Relaxed crystal structures

La2Ni4ZnSi3 (P-4m2), relaxed in r2SCAN:
{"group": "P-4m2", "cell": {"a": 4.121, "c": 9.591}, "sites": [["La", "2g", 0, 0.5, 0.2486], ["Ni", "1a", 0, 0, 0], ["Ni", "1b", 0.5, 0.5, 0], ["Ni", "2g", 0, 0.5, 0.6294], ["Zn", "1c", 0.5, 0.5, 0.5], ["Si", "1d", 0, 0, 0.5], ["Si", "2g", 0, 0.5, 0.8794]]}

Ni3PdSi4 (P21/m), relaxed in r2SCAN:
{"group": "P2_1/m", "cell": {"a": 5.247, "b": 3.362, "c": 11.474, "beta": 90.28}, "sites": [["Ni", "2e", 0.0026, 0.25, 0.3509], ["Ni", "2e", 0.5063, 0.25, 0.4103], ["Ni", "2e", 0.5079, 0.25, 0.9006], ["Pd", "2e", 0.0063, 0.25, 0.8412], ["Si", "2e", 0.1786, 0.25, 0.5395], ["Si", "2e", 0.2023, 0.25, 0.0392], ["Si", "2e", 0.6615, 0.25, 0.2203], ["Si", "2e", 0.6766, 0.25, 0.6979]]}

Ni2HfSi (P63/mmc), relaxed in PBEsol:
{"group": "P6_3/mmc", "cell": {"a": 3.927, "c": 7.985}, "sites": [["Ni", "4f", "1/3", "2/3", 0.582], ["Hf", "2c", "1/3", "2/3", 0.25], ["Si", "2a", 0, 0, 0]]}

Hf3Ni7Si4 (C2/m), relaxed in r2SCAN:
{"group": "C2/m", "cell": {"a": 14.012, "b": 3.701, "c": 8.647, "beta": 125.58}, "sites": [["Hf", "2a", 0, 0, 0], ["Hf", "4i", 0.3214, 0, 0.3257], ["Ni", "2c", 0, 0, 0.5], ["Ni", "4i", 0.1652, 0, 0.4278], ["Ni", "4i", 0.311, 0, 0.9757], ["Ni", "4i", 0.4902, 0, 0.7044], ["Si", "4i", 0.1102, 0, 0.8281], ["Si", "4i", 0.3409, 0, 0.7379]]}

MgNi3Si2 (C2/m), relaxed in r2SCAN:
{"group": "C2/m", "cell": {"a": 15.12, "b": 3.658, "c": 8.797, "beta": 107.85}, "sites": [["Mg", "2a", 0, 0, 0], ["Mg", "4i", 0.1601, 0, 0.7074], ["Ni", "2d", 0, 0.5, 0.5], ["Ni", "4i", 0.0395, 0, 0.3272], ["Ni", "4i", 0.2139, 0, 0.3977], ["Ni", "4i", 0.315, 0, 0.0321], ["Ni", "4i", 0.3855, 0, 0.8087], ["Si", "4i", 0.1928, 0, 0.13], ["Si", "4i", 0.3629, 0, 0.5461], ["Si", "4i", 0.4584, 0, 0.214]]}

NiPtSi2 (P21/m), relaxed in r2SCAN:
{"group": "P2_1/m", "cell": {"a": 5.298, "b": 3.489, "c": 5.858, "beta": 90.32}, "sites": [["Ni", "2e", 0.0045, 0.25, 0.3078], ["Pt", "2e", 0.5011, 0.25, 0.1994], ["Si", "2e", 0.1608, 0.25, 0.918], ["Si", "2e", 0.7023, 0.25, 0.5812]]}

Ni3PtSi4 (P21/m), relaxed in r2SCAN:
{"group": "P2_1/m", "cell": {"a": 5.217, "b": 3.423, "c": 11.401, "beta": 90.28}, "sites": [["Ni", "2e", 0.0028, 0.25, 0.3506], ["Ni", "2e", 0.5063, 0.25, 0.9011], ["Ni", "2e", 0.5065, 0.25, 0.4096], ["Pt", "2e", 0.0048, 0.25, 0.8423], ["Si", "2e", 0.1781, 0.25, 0.5401], ["Si", "2e", 0.2009, 0.25, 0.0415], ["Si", "2e", 0.6632, 0.25, 0.219], ["Si", "2e", 0.676, 0.25, 0.6957]]}

Ni4GeSi3 (P21/m), relaxed in r2SCAN:
{"group": "P2_1/m", "cell": {"a": 5.175, "b": 3.358, "c": 11.275, "beta": 90.07}, "sites": [["Ni", "2e", 0.0057, 0.25, 0.0925], ["Ni", "2e", 0.0125, 0.25, 0.592], ["Ni", "2e", 0.4964, 0.25, 0.6533], ["Ni", "2e", 0.5126, 0.25, 0.1521], ["Ge", "2e", 0.1838, 0.25, 0.2921], ["Si", "2e", 0.183, 0.25, 0.7939], ["Si", "2e", 0.6801, 0.25, 0.9586], ["Si", "2e", 0.6818, 0.25, 0.4604]]}
